Relaxed structures from a DFT study of these cases:
- the reaction Mo(CO)6 → Mo(CO)5* + CO on amorphous TiO2 with 4.1 OH per nm²
- Mo(CO)6 adsorbed on amorphous TiO2 with 4.1 OH per nm²

They can include metastable forms and reference structures, such as a clean host or a free molecule. Learned potentials proposed many of the starting structures, and made any amorphous part.

A slab (C5H6MoO80Ti36), relaxed in r2SCAN+rVV10 with the first 47 atoms held:
128
Lattice="13 0 0 -6.5 11.2583 0 0 0 32.5" pbc="T T F"
O 7.145 3.862 6
O -3.152 5.491 6.403
O 4.19 3.112 6.476
O 3.922 0.177 6.751
Ti 8.773 4.061 6.781
O -2.293 8.465 6.923
O 9.6 2.466 7.042
Ti 5.65 3.967 7.07
Ti -2.344 6.75 7.476
Ti 3.905 1.723 7.724
O 5.365 5.664 7.66
Ti -2.189 10.043 7.885
O -0.652 6.258 7.987
Ti 9.406 1.253 8.396
O 8.118 4.448 8.43
O 4.618 8.38 8.356
O 4.009 11.092 8.418
O 5.609 2.754 8.466
O 7.615 0.843 8.588
O 2.293 1.978 8.579
O -0.467 9.516 8.633
O -3.709 9.711 8.83
Ti 5.281 6.845 9.042
O 4.681 0.531 9.054
O -3.212 6.684 9.059
O 7.301 7.459 9.077
O 1.489 4.777 9.332
O 6.505 10.214 9.358
Ti 4.756 9.804 9.48
Ti 6.247 1.338 9.596
Ti 8.244 5.801 9.605
Ti 0.102 5.889 9.558
Ti -5.104 9.102 9.731
O 9.808 2.031 9.946
O 3.756 6.204 9.909
Ti 1.299 1.832 10.098
Ti 0.307 9.35 10.187
O 2.165 9.78 10.227
O -0.526 1.768 10.281
O 6.402 5.481 10.282
O 0.693 7.411 10.531
Ti 2.87 4.807 10.566
O -1.097 5.112 10.661
O 4.293 3.589 10.766
O 5.373 8.192 10.752
O -0.17 11.157 10.923
O 1.778 0.325 10.963
O 6.781 2.574 11.081
Ti 10.988 1.425 11.197
O 8.9 5.036 11.153
O 1.806 3.082 11.343
O -1.377 8.976 11.299
O 4.393 10.725 11.271
Ti 5.807 4.257 11.444
O -4.413 8.742 11.429
Ti -2.454 4.951 11.836
Ti 2.67 10.122 11.953
O 10.701 3.057 12.149
O 1.968 5.518 12.1
O 8.782 0.715 12.162
Ti 1.508 7.299 12.286
Ti -2.857 8.573 12.313
O 4.684 5.598 12.364
Ti 5.064 7.512 12.358
O 3.134 8.136 12.359
O 0.944 9.339 12.416
O -2.459 6.766 12.519
Ti 2.164 0.092 12.733
Ti 7.454 1.82 12.676
Ti -0.739 10.375 12.674
O -2.703 10.572 12.754
O 6.795 6.99 12.997
O 11.93 1.196 13.084
Ti 1.876 3.397 13.214
O 6.308 3.906 13.33
O 5.468 8.998 13.447
O 6.26 0.732 13.47
O 2.185 1.653 13.588
O -5.576 10.353 13.62
O -2.216 4.755 13.791
O 0.434 6.887 13.787
Ti -1.453 3.012 13.88
O 0.268 3.682 13.949
Ti 5.431 10.821 13.915
H 0.275 5.943 13.953
O -3.786 8.199 14.045
Ti 7.319 8.37 13.996
O 3.508 10.51 14.023
O 8.361 2.604 14.127
O -1.079 9.184 14.051
O 3.246 4.056 14.228
Ti 4.776 4.963 14.185
Ti -2.949 6.441 14.416
O 4.372 6.719 14.657
H 7.085 0.355 15.019
Ti 7.479 4.159 15.05
O 8.495 5.62 14.993
O 1.45 8.911 15.289
O 10.777 2.418 15.37
Ti -0.298 8.198 15.379
O 7.869 0.347 15.598
O -1.716 6.9 15.552
Ti 2.718 10.078 15.629
O 5.864 4.686 15.694
O 6.711 8.142 15.696
O 5.794 11.131 15.662
Ti 9.055 1.885 15.805
Ti 5.011 7.588 16.12
H 6.316 10.468 16.138
O 8.165 3.224 16.534
O 0.836 6.512 16.502
O 3.985 8.991 16.47
O 9.828 0.378 16.836
H 10.798 0.375 16.89
O -0.719 9.048 16.917
C 1.775 6.291 17.159
O 3.278 2.881 17.29
H 5.537 5.628 17.281
H -1.477 8.826 17.465
O 5.067 6.43 17.584
C 3.26 3.933 17.737
Mo 3.097 5.813 18.553
C 2.876 7.718 19.289
C 1.48 5.244 19.508
O 2.688 8.775 19.679
O 0.519 4.915 20.051
C 4.113 5.226 20.278
O 4.536 4.883 21.279
